Relaxed structures from a DFT study of the etch step (*O)3Si(OH) + H2O(g) + H2O(g) → (*O)2Si(OH)2 + *OH + H2O(g) (H2O breaking the Si-O back bond, with a second H2O as the proton's relay) on amorphous SiO2 with 4.1 OH per nm²

They can include metastable forms, forms that only their symmetry keeps from distorting, and reference structures, such as a clean host or a free molecule. Many lattices were held, and may come from another functional. Learned potentials proposed many of the starting structures, and made any amorphous part.

A slab (16 H, 62 O and 29 Si atoms), relaxed in r2SCAN+rVV10 with the first 34 atoms held:
107
Lattice="12.0481 0 0 -0.1842 12.0409 0 0 0 25" pbc="T T F"
H 6.495 8.504 6
H 1.397 2.37 6.221
H 5.891 4.253 6.189
H 11.44 11.547 6.235
O 0.269 11.591 6.618
O 0.771 2.226 6.933
O 8.161 3.645 7.092
H 10.633 4.226 7.212
Si 6.606 3.958 7.436
Si 6.571 8.685 7.449
Si 0.771 0.764 7.654
O 7.192 10.182 7.744
H 2.94 4.14 7.884
Si 9.444 3.98 8.027
O 5.941 2.668 8.148
O 7.549 7.546 8.092
O 5.076 8.57 8.086
O 2.237 0.405 8.21
O 6.488 5.182 8.481
O 9.145 0.083 8.704
O 11.695 0.874 8.784
O 9.067 5.368 8.81
O 3.884 10.753 8.875
O 9.703 2.679 8.951
Si 7.654 6.183 8.968
Si 7.948 10.878 9.001
Si 3.326 0.06 9.347
Si 10.2 1.178 9.301
Si 4.285 9.267 9.312
O 8.806 9.659 9.647
O 2.968 8.441 9.835
O 6.863 11.426 10.101
O 5.329 9.28 10.562
O 2.308 11.819 10.685
Si 3.011 4.294 9.33
O 2.995 5.891 9.463
O 4.471 1.166 9.661
Si 5.364 2.519 9.669
O 4.385 3.754 9.986
O 1.808 3.578 10.15
O 7.326 6.416 10.542
Si 2.844 7.021 10.577
O 6.529 2.63 10.808
O 10.355 1.096 10.902
Si 9.199 9.478 11.216
O 1.407 6.791 11.297
O 10.688 9.993 11.496
O 11.738 3.279 11.557
O 4.135 7.027 11.576
Si 1.308 3.309 11.672
O 8.999 7.965 11.723
Si 7.111 11.498 11.702
O 9.049 3.19 11.757
Si 10.457 2.368 11.911
Si 4.954 8.403 11.909
O 7.972 0.868 12.027
Si 7.619 2.442 11.999
Si 7.652 7.092 11.967
Si 2.014 0.281 12.144
O 8.18 10.367 12.104
O 1.957 1.914 12.223
O 0.335 11.787 12.371
O 6.402 8.005 12.494
O 1.72 4.569 12.639
O 5.861 11.342 12.718
Si 1.193 6.112 12.765
O 3.966 9.26 12.849
Si 11.443 10.564 12.806
O 7.927 6.078 13.197
O 0.258 9.309 13.341
O 2.77 11.625 13.271
O 10.71 1.826 13.402
O 11.733 6.113 13.375
O 7.156 2.768 13.516
O 1.978 7.168 13.734
O 10.378 11.201 13.878
Si 3.37 10.277 13.96
Si 1.179 8.452 14.374
Si 5.947 11.308 14.368
Si 10.318 0.675 14.463
H 8.039 10.537 14.507
Si 8.243 6.512 14.736
O 8.753 0.905 14.796
O 9.745 7.131 14.811
O 7.159 10.315 14.84
O 6.227 0.756 14.946
Si 7.414 1.851 14.861
Si 11.25 6.548 14.884
O 2.29 9.5 14.891
O 4.585 10.679 14.934
H 7.125 8.517 14.982
O 7.222 7.616 15.35
O 0.148 7.781 15.429
O 8.148 5.211 15.692
O 11.26 0.774 15.774
O 11.372 5.252 15.836
H 7.533 3.725 15.976
H 11.388 1.643 16.162
O 7.397 2.771 16.163
H 8.649 5.289 16.542
H 10.934 5.321 16.702
H 7.851 7.978 17.061
H 8.946 8.8 17.771
O 9.551 5.662 17.929
O 8.385 8.026 17.882
H 9.181 6.582 18.041
H 9.325 5.169 18.724

A slab (16 H, 62 O and 29 Si atoms), relaxed in r2SCAN+rVV10 with the first 34 atoms held:
107
Lattice="12.0481 0 0 -0.1842 12.0409 0 0 0 25" pbc="T T F"
H 6.495 8.504 6
H 1.397 2.37 6.221
H 5.891 4.253 6.189
H 11.44 11.547 6.235
O 0.269 11.591 6.618
O 0.771 2.226 6.933
O 8.161 3.645 7.092
H 10.633 4.226 7.212
Si 6.606 3.958 7.436
Si 6.571 8.685 7.449
Si 0.771 0.764 7.654
O 7.192 10.182 7.744
H 2.94 4.14 7.884
Si 9.444 3.98 8.027
O 5.941 2.668 8.148
O 7.549 7.546 8.092
O 5.076 8.57 8.086
O 2.237 0.405 8.21
O 6.488 5.182 8.481
O 9.145 0.083 8.704
O 11.695 0.874 8.784
O 9.067 5.368 8.81
O 3.884 10.753 8.875
O 9.703 2.679 8.951
Si 7.654 6.183 8.968
Si 7.948 10.878 9.001
Si 3.326 0.06 9.347
Si 10.2 1.178 9.301
Si 4.285 9.267 9.312
O 8.806 9.659 9.647
O 2.968 8.441 9.835
O 6.863 11.426 10.101
O 5.329 9.28 10.562
O 2.308 11.819 10.685
Si 3.012 4.299 9.334
O 3.002 5.895 9.471
O 4.474 1.163 9.662
Si 5.367 2.517 9.67
O 4.386 3.749 9.99
O 1.807 3.596 10.166
O 7.288 6.426 10.524
Si 2.842 7.023 10.588
O 6.54 2.621 10.805
O 10.358 1.093 10.904
Si 9.201 9.458 11.211
O 1.411 6.786 11.314
O 10.691 9.97 11.484
O 11.735 3.277 11.579
O 4.138 7.034 11.581
Si 1.307 3.323 11.686
O 8.981 7.948 11.703
Si 7.114 11.495 11.7
O 9.057 3.17 11.809
Si 10.467 2.347 11.933
Si 4.955 8.409 11.913
O 7.982 0.858 12.032
Si 7.614 2.431 12.012
Si 7.632 7.077 11.952
Si 2.019 0.287 12.144
O 8.181 10.353 12.109
O 1.953 1.919 12.226
O 0.344 11.776 12.365
O 6.405 8.013 12.504
O 1.697 4.575 12.67
O 5.875 11.335 12.725
Si 1.19 6.137 12.802
O 3.974 9.28 12.845
Si 11.455 10.545 12.789
O 7.879 6.006 13.128
O 0.274 9.301 13.331
O 2.787 11.647 13.271
O 10.756 1.797 13.425
O 7.11 2.747 13.517
O 11.773 6.182 13.468
O 2.04 7.189 13.727
O 10.373 11.182 13.846
Si 3.382 10.295 13.961
H 7.872 10.194 14.083
Si 1.211 8.452 14.361
Si 5.973 11.278 14.376
Si 10.298 0.638 14.461
O 9.715 7.173 14.555
Si 8.282 6.421 14.659
O 8.762 0.968 14.803
O 7.203 10.271 14.784
Si 7.388 1.857 14.875
O 2.294 9.528 14.884
O 4.598 10.676 14.942
O 6.252 0.714 14.983
H 11.592 4.471 15.041
Si 11.182 6.635 15.019
H 6.923 8.189 15.045
O 7.168 7.322 15.395
O 0.205 7.807 15.445
O 8.46 5.095 15.597
H 9.397 4.819 15.678
O 11.193 5.093 15.66
O 11.196 0.63 15.813
H 7.587 3.713 16.057
O 7.335 2.776 16.178
H 8.762 9.734 16.31
H 11.016 1.288 16.489
H 10.201 10.247 16.495
O 9.575 9.584 16.813
O 10.528 7.061 16.977
H 10.171 7.988 16.964
H 9.819 6.498 17.309

A slab (16 H, 62 O and 29 Si atoms), relaxed in r2SCAN+rVV10 with the first 34 atoms held:
107
Lattice="12.0481 0 0 -0.1842 12.0409 0 0 0 25" pbc="T T F"
H 6.495 8.504 6
H 1.397 2.37 6.221
H 5.891 4.253 6.189
H 11.44 11.547 6.235
O 0.269 11.591 6.618
O 0.771 2.226 6.933
O 8.161 3.645 7.092
H 10.633 4.226 7.212
Si 6.606 3.958 7.436
Si 6.571 8.685 7.449
Si 0.771 0.764 7.654
O 7.192 10.182 7.744
H 2.94 4.14 7.884
Si 9.444 3.98 8.027
O 5.941 2.668 8.148
O 7.549 7.546 8.092
O 5.076 8.57 8.086
O 2.237 0.405 8.21
O 6.488 5.182 8.481
O 9.145 0.083 8.704
O 11.695 0.874 8.784
O 9.067 5.368 8.81
O 3.884 10.753 8.875
O 9.703 2.679 8.951
Si 7.654 6.183 8.968
Si 7.948 10.878 9.001
Si 3.326 0.06 9.347
Si 10.2 1.178 9.301
Si 4.285 9.267 9.312
O 8.806 9.659 9.647
O 2.968 8.441 9.835
O 6.863 11.426 10.101
O 5.329 9.28 10.562
O 2.308 11.819 10.685
Si 2.991 4.292 9.341
O 2.899 5.88 9.524
O 4.462 1.175 9.659
Si 5.351 2.526 9.663
O 4.387 3.774 9.977
O 1.82 3.531 10.167
O 7.339 6.411 10.547
Si 2.847 7.038 10.622
O 6.517 2.621 10.807
O 10.339 1.064 10.897
Si 9.213 9.47 11.216
O 1.458 6.901 11.437
O 11.714 3.272 11.522
O 10.696 9.984 11.537
O 4.179 7.01 11.56
Si 1.284 3.298 11.682
O 9.017 7.956 11.714
Si 7.105 11.473 11.699
O 9.044 3.149 11.753
Si 10.468 2.33 11.902
Si 4.98 8.395 11.901
Si 7.597 2.42 11.993
Si 7.664 7.095 11.976
O 7.942 0.851 12.066
O 8.19 10.362 12.097
Si 2.02 0.248 12.162
O 1.883 1.882 12.245
O 6.429 8.029 12.482
O 0.403 11.636 12.486
O 1.664 4.575 12.647
O 5.847 11.303 12.693
Si 1.071 6.113 12.808
O 3.966 9.23 12.822
Si 11.402 10.492 12.905
O 11.521 5.981 13.057
O 7.917 6.095 13.214
O 2.874 11.664 13.241
O 10.797 1.742 13.353
H 9.21 4.237 13.391
O 7.169 2.81 13.512
O 0.025 9.192 13.567
Si 3.397 10.274 13.917
O 10.322 11.199 13.927
O 1.624 7.059 14.011
O 9.826 4.187 14.137
Si 5.956 11.311 14.341
Si 10.728 5.513 14.399
Si 10.341 0.694 14.475
H 8.105 10.671 14.502
Si 1.051 8.483 14.617
O 8.789 0.99 14.82
Si 7.42 1.861 14.836
Si 8.135 6.52 14.817
O 2.275 9.533 14.782
O 7.23 10.421 14.83
O 6.213 0.789 14.86
O 9.768 6.698 14.929
O 4.616 10.647 14.911
H 7.32 8.708 15
O 7.308 7.784 15.301
H 11.933 4.08 15.583
O 11.784 5.033 15.563
O 11.303 0.964 15.749
H 8.15 4.522 15.755
O 7.62 5.329 15.778
O 0.272 8.297 15.992
O 7.441 2.731 16.191
H 6.736 3.37 16.345
H 11.405 0.277 16.412
H 0.543 7.66 16.698
H 0.334 5.772 17.109
O 0.735 6.381 17.757
H 0.097 6.448 18.474

A slab (16 H, 62 O and 29 Si atoms), relaxed in r2SCAN+rVV10 with the first 34 atoms held:
107
Lattice="12.0481 0 0 -0.1842 12.0409 0 0 0 25" pbc="T T F"
H 6.495 8.504 6
H 1.397 2.37 6.221
H 5.891 4.253 6.189
H 11.44 11.547 6.235
O 0.269 11.591 6.618
O 0.771 2.226 6.933
O 8.161 3.645 7.092
H 10.633 4.226 7.212
Si 6.606 3.958 7.436
Si 6.571 8.685 7.449
Si 0.771 0.764 7.654
O 7.192 10.182 7.744
H 2.94 4.14 7.884
Si 9.444 3.98 8.027
O 5.941 2.668 8.148
O 7.549 7.546 8.092
O 5.076 8.57 8.086
O 2.237 0.405 8.21
O 6.488 5.182 8.481
O 9.145 0.083 8.704
O 11.695 0.874 8.784
O 9.067 5.368 8.81
O 3.884 10.753 8.875
O 9.703 2.679 8.951
Si 7.654 6.183 8.968
Si 7.948 10.878 9.001
Si 3.326 0.06 9.347
Si 10.2 1.178 9.301
Si 4.285 9.267 9.312
O 8.806 9.659 9.647
O 2.968 8.441 9.835
O 6.863 11.426 10.101
O 5.329 9.28 10.562
O 2.308 11.819 10.685
Si 3.022 4.301 9.329
O 3.029 5.897 9.457
O 4.47 1.165 9.662
Si 5.369 2.514 9.67
O 4.385 3.745 9.992
O 1.808 3.612 10.162
O 7.322 6.417 10.54
Si 2.861 7.02 10.575
O 6.53 2.626 10.81
O 10.355 1.092 10.902
Si 9.208 9.466 11.206
O 1.419 6.768 11.28
O 10.71 9.971 11.45
O 11.725 3.279 11.552
O 4.137 7.035 11.587
Si 1.291 3.317 11.667
O 9.014 7.952 11.702
Si 7.122 11.477 11.715
O 9.044 3.179 11.776
Si 10.45 2.358 11.915
Si 4.964 8.411 11.916
O 7.973 0.858 12.024
Si 7.612 2.427 12.007
Si 7.662 7.091 11.966
Si 2.008 0.289 12.134
O 8.204 10.358 12.093
O 1.945 1.926 12.23
O 0.329 11.794 12.336
O 6.412 8.007 12.491
O 1.674 4.561 12.678
Si 1.173 6.123 12.753
O 3.966 9.27 12.849
Si 11.45 10.558 12.757
O 5.896 11.308 12.761
O 7.952 6.077 13.187
O 11.703 6.167 13.337
O 0.267 9.311 13.313
O 2.749 11.637 13.27
O 10.727 1.812 13.405
O 7.141 2.75 13.521
O 1.968 7.162 13.729
O 10.387 11.186 13.825
Si 3.366 10.293 13.955
Si 10.297 0.641 14.43
Si 1.179 8.458 14.356
Si 5.964 11.285 14.419
Si 8.247 6.51 14.741
O 8.751 0.893 14.791
Si 11.19 6.614 14.84
O 9.711 7.263 14.764
Si 7.415 1.85 14.874
H 1.271 3.27 14.864
O 2.28 9.508 14.88
O 7.091 10.245 14.93
O 4.55 10.717 14.939
O 6.244 0.742 14.986
H 7.013 8.385 15.094
H 7.95 10.494 15.322
O 7.129 7.461 15.381
O 0.131 7.799 15.409
O 0.694 3.31 15.635
O 11.274 0.872 15.718
H 0.25 2.444 15.69
H 11.748 4.574 15.743
O 8.383 5.172 15.656
O 11.103 5.337 15.817
H 9.871 9.464 15.757
H 9.314 5.004 15.913
H 7.629 3.721 16.043
O 7.414 2.773 16.172
O 9.498 10.182 16.29
H 11.207 0.21 16.415
H 9.183 9.747 17.091

A slab (16 H, 62 O and 29 Si atoms), relaxed in r2SCAN+rVV10 with the first 34 atoms held:
107
Lattice="12.0481 0 0 -0.1842 12.0409 0 0 0 25" pbc="T T F"
H 6.495 8.504 6
H 1.397 2.37 6.221
H 5.891 4.253 6.189
H 11.44 11.547 6.235
O 0.269 11.591 6.618
O 0.771 2.226 6.933
O 8.161 3.645 7.092
H 10.633 4.226 7.212
Si 6.606 3.958 7.436
Si 6.571 8.685 7.449
Si 0.771 0.764 7.654
O 7.192 10.182 7.744
H 2.94 4.14 7.884
Si 9.444 3.98 8.027
O 5.941 2.668 8.148
O 7.549 7.546 8.092
O 5.076 8.57 8.086
O 2.237 0.405 8.21
O 6.488 5.182 8.481
O 9.145 0.083 8.704
O 11.695 0.874 8.784
O 9.067 5.368 8.81
O 3.884 10.753 8.875
O 9.703 2.679 8.951
Si 7.654 6.183 8.968
Si 7.948 10.878 9.001
Si 3.326 0.06 9.347
Si 10.2 1.178 9.301
Si 4.285 9.267 9.312
O 8.806 9.659 9.647
O 2.968 8.441 9.835
O 6.863 11.426 10.101
O 5.329 9.28 10.562
O 2.308 11.819 10.685
Si 3.016 4.301 9.329
O 3.017 5.896 9.457
O 4.47 1.166 9.662
Si 5.362 2.517 9.666
O 4.384 3.75 9.989
O 1.81 3.604 10.164
O 7.317 6.417 10.537
Si 2.856 7.021 10.575
O 6.528 2.631 10.804
O 10.341 1.088 10.904
Si 9.217 9.463 11.204
O 1.415 6.775 11.282
O 11.726 3.273 11.542
O 10.718 9.965 11.454
O 4.138 7.03 11.582
Si 1.292 3.315 11.673
O 9.013 7.949 11.699
Si 7.122 11.465 11.715
O 9.043 3.175 11.774
Si 10.454 2.355 11.916
Si 4.963 8.407 11.914
Si 7.61 2.433 11.993
Si 7.66 7.089 11.963
Si 2.011 0.285 12.138
O 7.938 0.859 12.054
O 8.217 10.362 12.087
O 1.948 1.922 12.233
O 0.334 11.787 12.346
O 6.412 8.006 12.489
O 1.671 4.566 12.672
Si 1.17 6.127 12.754
O 3.961 9.262 12.847
Si 11.436 10.563 12.771
O 5.903 11.261 12.764
O 7.946 6.059 13.171
O 11.703 6.173 13.343
O 0.248 9.316 13.34
O 2.763 11.635 13.27
O 10.731 1.826 13.408
O 7.132 2.776 13.514
O 1.967 7.169 13.728
O 10.359 11.209 13.806
Si 3.368 10.285 13.956
Si 1.175 8.46 14.364
Si 5.982 11.235 14.419
Si 10.328 0.656 14.453
Si 8.247 6.485 14.728
O 9.7 7.244 14.749
O 8.773 0.964 14.82
Si 7.402 1.823 14.81
Si 11.185 6.624 14.842
O 2.281 9.506 14.883
O 7.14 10.247 14.937
O 4.562 10.69 14.942
O 6.248 0.714 14.961
H 7.045 8.366 15.134
H 1.281 2.965 15.27
O 7.115 7.422 15.365
O 0.141 7.782 15.422
H 7.931 10.503 15.471
O 8.504 5.168 15.631
O 11.224 0.716 15.788
H 7.885 4.427 15.777
O 11.193 5.328 15.828
H 11.748 1.546 15.943
H 0.157 3.806 15.913
O 0.618 2.945 15.968
H 10.272 5.032 15.991
O 7.308 2.861 16.067
H 9.797 9.631 16.185
O 9.316 10.404 16.507
H 9.992 11.088 16.631
H 7.28 2.499 16.955

A slab (16 H, 62 O and 29 Si atoms), relaxed in r2SCAN+rVV10 with the first 34 atoms held:
107
Lattice="12.0481 0 0 -0.1842 12.0409 0 0 0 25" pbc="T T F"
H 6.495 8.504 6
H 1.397 2.37 6.221
H 5.891 4.253 6.189
H 11.44 11.547 6.235
O 0.269 11.591 6.618
O 0.771 2.226 6.933
O 8.161 3.645 7.092
H 10.633 4.226 7.212
Si 6.606 3.958 7.436
Si 6.571 8.685 7.449
Si 0.771 0.764 7.654
O 7.192 10.182 7.744
H 2.94 4.14 7.884
Si 9.444 3.98 8.027
O 5.941 2.668 8.148
O 7.549 7.546 8.092
O 5.076 8.57 8.086
O 2.237 0.405 8.21
O 6.488 5.182 8.481
O 9.145 0.083 8.704
O 11.695 0.874 8.784
O 9.067 5.368 8.81
O 3.884 10.753 8.875
O 9.703 2.679 8.951
Si 7.654 6.183 8.968
Si 7.948 10.878 9.001
Si 3.326 0.06 9.347
Si 10.2 1.178 9.301
Si 4.285 9.267 9.312
O 8.806 9.659 9.647
O 2.968 8.441 9.835
O 6.863 11.426 10.101
O 5.329 9.28 10.562
O 2.308 11.819 10.685
Si 3.02 4.294 9.332
O 2.999 5.888 9.469
O 4.468 1.167 9.663
Si 5.37 2.516 9.671
O 4.394 3.754 9.989
O 1.824 3.571 10.164
O 7.315 6.419 10.534
Si 2.85 7.022 10.581
O 6.535 2.617 10.808
O 10.352 1.089 10.901
Si 9.196 9.468 11.215
O 1.413 6.786 11.298
O 11.734 3.268 11.547
O 10.684 9.992 11.495
O 4.138 7.03 11.579
Si 1.3 3.314 11.675
O 9.001 7.954 11.708
Si 7.109 11.49 11.706
O 9.048 3.177 11.778
Si 10.455 2.356 11.912
Si 4.963 8.404 11.914
O 7.975 0.859 12.042
Si 7.613 2.432 12.011
Si 7.654 7.078 11.965
Si 2.014 0.271 12.142
O 8.181 10.359 12.107
O 1.951 1.916 12.26
O 0.332 11.79 12.368
O 6.411 8.002 12.491
O 1.69 4.567 12.659
O 5.864 11.331 12.725
Si 1.175 6.124 12.769
Si 11.436 10.566 12.803
O 3.969 9.26 12.851
O 7.932 6.036 13.16
O 0.256 9.317 13.342
O 2.767 11.623 13.27
O 10.738 1.81 13.4
O 11.713 6.16 13.359
O 7.128 2.764 13.517
O 1.975 7.168 13.74
O 10.379 11.218 13.874
Si 3.375 10.277 13.966
H 1.922 2.119 14.389
Si 1.176 8.457 14.375
H 8.007 10.373 14.447
Si 5.958 11.284 14.381
Si 10.291 0.682 14.463
Si 8.249 6.451 14.718
O 9.691 7.22 14.709
O 8.756 0.965 14.831
Si 7.38 1.871 14.88
Si 11.18 6.623 14.857
O 2.287 9.502 14.89
O 7.137 10.265 14.853
O 4.578 10.685 14.942
O 6.236 0.736 14.954
H 7.015 8.301 15.149
O 1.756 2.055 15.337
H 0.923 1.56 15.435
O 7.098 7.36 15.365
O 0.139 7.789 15.425
O 8.414 5.098 15.608
O 11.248 0.826 15.777
H 9.336 4.973 15.916
O 11.095 5.367 15.863
H 1.552 3.508 16.12
H 7.598 3.722 16.059
O 7.321 2.787 16.18
H 11.956 4.96 16.188
H 10.869 1.227 16.564
O 1.274 4.321 16.616
H 2.064 4.84 16.789

A slab (16 H, 62 O and 29 Si atoms), relaxed in r2SCAN+rVV10 with the first 34 atoms held:
107
Lattice="12.0481 0 0 -0.1842 12.0409 0 0 0 25" pbc="T T F"
H 6.495 8.504 6
H 1.397 2.37 6.221
H 5.891 4.253 6.189
H 11.44 11.547 6.235
O 0.269 11.591 6.618
O 0.771 2.226 6.933
O 8.161 3.645 7.092
H 10.633 4.226 7.212
Si 6.606 3.958 7.436
Si 6.571 8.685 7.449
Si 0.771 0.764 7.654
O 7.192 10.182 7.744
H 2.94 4.14 7.884
Si 9.444 3.98 8.027
O 5.941 2.668 8.148
O 7.549 7.546 8.092
O 5.076 8.57 8.086
O 2.237 0.405 8.21
O 6.488 5.182 8.481
O 9.145 0.083 8.704
O 11.695 0.874 8.784
O 9.067 5.368 8.81
O 3.884 10.753 8.875
O 9.703 2.679 8.951
Si 7.654 6.183 8.968
Si 7.948 10.878 9.001
Si 3.326 0.06 9.347
Si 10.2 1.178 9.301
Si 4.285 9.267 9.312
O 8.806 9.659 9.647
O 2.968 8.441 9.835
O 6.863 11.426 10.101
O 5.329 9.28 10.562
O 2.308 11.819 10.685
Si 3.015 4.297 9.33
O 3.001 5.893 9.462
O 4.47 1.167 9.661
Si 5.363 2.519 9.666
O 4.388 3.756 9.987
O 1.815 3.583 10.155
O 7.327 6.4 10.544
Si 2.84 7.021 10.577
O 6.534 2.628 10.796
O 10.361 1.096 10.901
Si 9.195 9.472 11.218
O 1.4 6.787 11.287
O 11.74 3.282 11.547
O 10.684 9.984 11.509
O 4.127 7.03 11.581
O 9.056 3.196 11.743
Si 1.308 3.313 11.674
O 9 7.955 11.708
Si 7.116 11.5 11.704
Si 10.461 2.372 11.903
Si 4.958 8.399 11.907
O 7.988 0.87 12.012
Si 7.629 2.442 11.977
Si 7.656 7.081 11.967
Si 2.011 0.281 12.142
O 8.172 10.359 12.104
O 1.955 1.915 12.225
O 0.333 11.784 12.366
O 6.406 7.999 12.479
O 1.703 4.574 12.646
O 5.872 11.377 12.739
Si 1.178 6.12 12.761
Si 11.442 10.562 12.813
O 3.988 9.267 12.859
O 7.928 6.083 13.212
O 2.763 11.621 13.273
O 10.71 1.841 13.4
O 11.718 6.145 13.368
O 0.263 9.318 13.363
O 7.161 2.773 13.492
O 1.981 7.172 13.717
O 10.387 11.212 13.885
Si 3.376 10.279 13.962
Si 1.186 8.443 14.38
Si 5.946 11.352 14.388
Si 10.327 0.685 14.46
Si 8.22 6.607 14.739
O 9.71 7.256 14.72
H 8.055 10.682 14.71
O 8.753 0.902 14.78
Si 7.432 1.875 14.841
Si 11.183 6.605 14.859
O 2.308 9.486 14.9
O 7.157 10.376 14.891
O 4.584 10.705 14.941
O 6.226 0.804 14.974
H 7.197 8.648 15.038
O 7.142 7.695 15.265
O 0.16 7.752 15.43
O 11.258 0.79 15.775
O 11.139 5.323 15.844
O 8.179 5.375 15.794
H 7.788 3.758 15.897
H 5.481 7.435 15.944
O 7.481 2.849 16.11
H 11.338 1.64 16.215
H 10.257 5.12 16.184
O 4.724 7.07 16.443
H 7.509 5.476 16.569
H 4.289 7.825 16.851
H 5.684 5.964 17.343
H 6.108 4.483 17.617
O 6.433 5.391 17.642

A slab (14 H, 61 O and 29 Si atoms), relaxed in r2SCAN+rVV10 with the first 34 atoms held:
104
Lattice="12.0481 0 0 -0.1842 12.0409 0 0 0 25" pbc="T T F"
H 6.495 8.504 6
H 1.397 2.37 6.221
H 5.891 4.253 6.189
H 11.44 11.547 6.235
O 0.269 11.591 6.618
O 0.771 2.226 6.933
O 8.161 3.645 7.092
H 10.633 4.226 7.212
Si 6.606 3.958 7.436
Si 6.571 8.685 7.449
Si 0.771 0.764 7.654
O 7.192 10.182 7.744
H 2.94 4.14 7.884
Si 9.444 3.98 8.027
O 5.941 2.668 8.148
O 7.549 7.546 8.092
O 5.076 8.57 8.086
O 2.237 0.405 8.21
O 6.488 5.182 8.481
O 9.145 0.083 8.704
O 11.695 0.874 8.784
O 9.067 5.368 8.81
O 3.884 10.753 8.875
O 9.703 2.679 8.951
Si 7.654 6.183 8.968
Si 7.948 10.878 9.001
Si 3.326 0.06 9.347
Si 10.2 1.178 9.301
Si 4.285 9.267 9.312
O 8.806 9.659 9.647
O 2.968 8.441 9.835
O 6.863 11.426 10.101
O 5.329 9.28 10.562
O 2.308 11.819 10.685
Si 2.984 4.279 9.341
O 2.901 5.869 9.513
O 4.463 1.169 9.655
Si 5.349 2.522 9.66
O 4.379 3.764 9.979
O 1.807 3.529 10.167
O 7.361 6.439 10.541
Si 2.915 7.03 10.603
O 6.515 2.607 10.793
O 10.283 1.039 10.905
Si 9.193 9.482 11.204
O 10.66 10.06 11.428
O 11.693 3.161 11.485
O 1.563 6.977 11.454
O 4.275 6.975 11.495
Si 1.247 3.266 11.671
O 9.087 7.953 11.709
Si 7.065 11.466 11.71
O 9.01 3.141 11.771
Si 10.41 2.303 11.924
Si 5.035 8.363 11.9
Si 7.572 2.418 12.003
Si 7.735 7.065 11.983
Si 1.99 0.252 12.148
O 7.901 0.837 12.1
O 8.117 10.303 12.1
H 10.813 6.745 12.185
O 1.938 1.893 12.251
O 11.34 5.95 12.352
O 0.305 11.78 12.388
O 6.482 7.974 12.509
O 1.5 4.584 12.623
Si 0.887 6.106 12.635
O 5.803 11.28 12.708
Si 11.32 10.626 12.793
O 3.993 9.135 12.858
O 8.109 6.01 13.123
O 2.724 11.511 13.235
O 10.686 1.835 13.434
O -0.028 9.318 13.423
O 7.044 2.793 13.492
H 10.54 4.769 13.706
O 10.185 11.286 13.746
Si 3.305 10.15 13.923
O 1.157 6.965 13.986
H 7.716 10.081 14.107
Si 5.867 11.265 14.365
Si 10.215 0.7 14.482
O 9.954 4.689 14.474
Si 0.818 8.472 14.519
Si 8.913 5.926 14.552
Si 7.291 1.878 14.823
O 9.637 7.374 14.789
O 2.184 9.324 14.752
O 7.142 10.366 14.834
O 6.143 0.737 14.925
O 8.686 1.061 14.873
O 4.488 10.634 14.915
O 11.161 0.727 15.789
O 7.932 5.685 15.816
O -0.098 8.334 15.836
H 7.58 4.785 15.923
O 7.163 2.941 16.051
Si 10.344 8.134 16.063
H 8.814 9.794 16.059
O 9.762 9.65 16.182
H 10.971 11.955 16.307
H 7.252 2.59 16.941
H 9.388 6.652 17.401
O 10.146 7.247 17.401

A slab (14 H, 61 O and 29 Si atoms), relaxed in r2SCAN+rVV10 with the first 34 atoms held:
104
Lattice="12.0481 0 0 -0.1842 12.0409 0 0 0 25" pbc="T T F"
H 6.495 8.504 6
H 1.397 2.37 6.221
H 5.891 4.253 6.189
H 11.44 11.547 6.235
O 0.269 11.591 6.618
O 0.771 2.226 6.933
O 8.161 3.645 7.092
H 10.633 4.226 7.212
Si 6.606 3.958 7.436
Si 6.571 8.685 7.449
Si 0.771 0.764 7.654
O 7.192 10.182 7.744
H 2.94 4.14 7.884
Si 9.444 3.98 8.027
O 5.941 2.668 8.148
O 7.549 7.546 8.092
O 5.076 8.57 8.086
O 2.237 0.405 8.21
O 6.488 5.182 8.481
O 9.145 0.083 8.704
O 11.695 0.874 8.784
O 9.067 5.368 8.81
O 3.884 10.753 8.875
O 9.703 2.679 8.951
Si 7.654 6.183 8.968
Si 7.948 10.878 9.001
Si 3.326 0.06 9.347
Si 10.2 1.178 9.301
Si 4.285 9.267 9.312
O 8.806 9.659 9.647
O 2.968 8.441 9.835
O 6.863 11.426 10.101
O 5.329 9.28 10.562
O 2.308 11.819 10.685
Si 2.989 4.282 9.339
O 2.915 5.873 9.507
O 4.461 1.17 9.652
Si 5.35 2.52 9.659
O 4.38 3.763 9.978
O 1.806 3.543 10.165
O 7.357 6.44 10.54
Si 2.914 7.031 10.601
O 6.513 2.599 10.789
O 10.287 1.04 10.901
Si 9.181 9.49 11.213
O 1.553 6.969 11.439
O 11.685 3.178 11.463
O 4.265 6.981 11.506
O 10.634 10.084 11.474
O 9.001 3.154 11.747
Si 1.238 3.272 11.663
O 9.076 7.957 11.718
Si 7.06 11.48 11.712
Si 10.4 2.318 11.9
Si 5.029 8.369 11.904
Si 7.57 2.42 12.003
Si 7.724 7.066 11.98
Si 1.988 0.258 12.146
O 7.917 0.841 12.086
O 8.101 10.306 12.108
O 1.928 1.9 12.243
H 10.814 6.76 12.201
O 11.334 5.962 12.373
O 0.306 11.783 12.39
O 6.474 7.97 12.514
O 1.488 4.584 12.627
Si 0.886 6.11 12.633
O 5.798 11.309 12.71
Si 11.318 10.647 12.83
O 3.993 9.149 12.859
O 8.087 5.994 13.116
O 2.724 11.523 13.237
O 10.675 1.852 13.404
O -0.032 9.324 13.437
O 7.039 2.797 13.48
H 10.563 4.728 13.725
O 10.234 11.318 13.834
Si 3.313 10.167 13.927
O 1.171 6.975 13.978
H 7.712 10.119 14.078
Si 5.873 11.297 14.372
Si 10.209 0.756 14.502
O 9.942 4.642 14.464
Si 8.919 5.893 14.512
Si 0.831 8.48 14.517
O 9.686 7.319 14.746
O 2.192 9.332 14.756
O 7.145 10.377 14.821
O 6.148 0.76 14.934
O 8.683 1.107 14.874
Si 7.276 1.928 14.863
O 4.494 10.652 14.916
O 7.873 5.609 15.736
O 11.171 0.796 15.798
O -0.093 8.313 15.835
H 7.311 3.856 15.98
Si 10.348 8.093 16.022
H 8.772 9.734 16.026
O 7.133 2.909 16.119
O 9.696 9.549 16.241
H 11.074 1.537 16.401
H 8.227 5.877 16.595
O 10.061 7.066 17.265
H 10.369 7.315 18.139
